Relaxed structures: Al0.125Ga0.875As/In0.125Al0.875P0.75Sb0.25 on GaAs(001)

Each layer is strained to the substrate's lattice, and an alloy is one quasirandom cell.

Bulk In0.125Al0.875P0.75Sb0.25, strained in its (001) plane (14 Al, 2 In, 12 P and 4 Sb atoms), relaxed in r2SCAN+rVV10:
32
Lattice="7.9917 0 0 0 7.9917 0 0 0 11.4042" pbc="T T T"
Al 7.95 0.007 0.689
Al 7.973 3.991 0.658
Al 4.007 4.017 0.939
In 4.026 7.972 0.973
P 1.919 4.065 2.089
P 6.069 3.97 2.174
P 1.814 7.924 2.173
P 6.178 0.026 2.254
Al 1.808 5.977 3.496
Al 6.161 5.998 3.471
In 1.966 2.018 3.629
Al 6.047 1.986 3.589
Sb 4.003 6.013 4.943
P 4.127 1.96 5.032
P 7.96 6.006 4.98
P 7.874 1.985 5.059
Al 7.857 4.008 6.257
Al 4.18 3.868 6.428
Al 7.964 7.987 6.37
Al 4.018 0.108 6.541
P 1.923 0.028 7.785
P 6.065 0.012 7.818
Sb 1.949 3.979 7.783
P 6.098 3.985 7.816
Al 6.154 5.996 9.133
Al 6.173 1.997 9.165
Al 1.826 6.138 9.244
Al 1.808 1.864 9.281
Sb 4.014 2.062 10.644
Sb 4.022 5.931 10.61
P 7.954 1.975 10.735
P 7.947 6.02 10.707

A superlattice of the two layers (24 Al, 24 As, 20 Ga, 4 In, 19 P and 5 Sb atoms), relaxed in r2SCAN:
96
Lattice="7.9917 0 0 0 7.9917 0 0 0 34.0627" pbc="T T T"
Ga 4.016 0.109 0.716
Ga 4.015 3.888 0.727
Ga 7.984 4.002 0.707
Al 7.976 7.979 0.651
As 1.984 0.026 2.089
As 6.016 0.006 2.126
As 1.999 3.968 2.117
As 6.004 3.986 2.149
Ga 2.011 5.999 3.5
Ga 5.985 5.998 3.539
Ga 1.976 1.991 3.554
Al 6.015 1.99 3.556
As 3.996 1.996 4.945
As 0.011 5.995 4.937
As 3.988 5.996 4.949
As 7.991 1.996 4.987
Ga 3.992 0.001 6.368
Ga 0.005 4.007 6.379
Ga 3.992 3.995 6.366
Ga 0.005 7.981 6.38
As 2.003 4 7.795
As 5.99 4.001 7.788
As 2.003 7.988 7.792
As 5.99 7.987 7.785
Ga 2 1.996 9.204
Ga 5.991 1.996 9.202
Ga 2.003 5.996 9.211
Ga 5.989 5.996 9.209
As 0 1.985 10.616
As 3.994 1.994 10.629
As 0 6.006 10.621
As 3.995 5.998 10.633
Ga 3.994 3.998 12.043
Ga 7.991 3.994 12.007
Al 7.991 0.001 12.055
Ga 3.992 7.99 12.06
As 1.978 3.998 13.439
As 6.011 3.987 13.435
As 5.994 0.007 13.476
As 1.994 7.989 13.486
Ga 1.989 2.019 14.879
Al 5.997 2.015 14.883
Ga 1.974 5.972 14.889
Ga 6.013 5.975 14.858
As 4.008 5.886 16.242
As 7.988 2.005 16.312
As 3.993 2.103 16.276
As 7.972 5.989 16.339
Al 7.985 0.02 17.739
Al 4.008 4.012 17.791
Al 7.971 3.978 17.759
In 3.997 7.971 17.761
P 1.976 4.065 19.068
P 1.88 7.929 19.147
P 6.105 0.032 19.171
P 6.007 3.966 19.151
Al 6.12 6.011 20.422
Al 6.007 1.976 20.549
Al 1.845 5.978 20.466
In 2.003 2.021 20.604
Sb 4.005 6.016 21.945
P 7.954 6.011 21.904
P 4.131 1.959 22.036
P 7.871 1.982 21.986
Al 7.858 4.008 23.198
Al 7.962 7.988 23.313
Al 4.184 3.869 23.417
Al 4.016 0.109 23.531
P 1.911 0.029 24.751
P 6.073 0.012 24.78
Sb 1.938 3.981 24.752
P 6.112 3.985 24.779
Al 6.172 1.996 26.128
Al 6.156 5.998 26.095
Al 1.819 6.145 26.215
Al 1.802 1.861 26.25
Sb 4.015 2.05 27.617
Sb 4.025 5.939 27.576
P 7.945 1.967 27.7
P 7.938 6.026 27.673
Al 7.971 3.99 29.01
Al 7.936 0.007 29.071
Al 4.01 4.018 29.301
In 4.055 7.966 29.372
P 1.91 4.065 30.432
P 6.079 3.973 30.529
P 1.811 7.921 30.53
P 6.199 0.026 30.69
Al 1.792 5.97 31.842
Al 6.189 5.96 31.877
In 1.944 2.02 31.971
Al 6.06 2.031 31.992
Sb 3.983 5.987 33.267
P 4.093 2.006 33.362
P 0.005 5.962 33.389
P 7.898 2.022 33.47
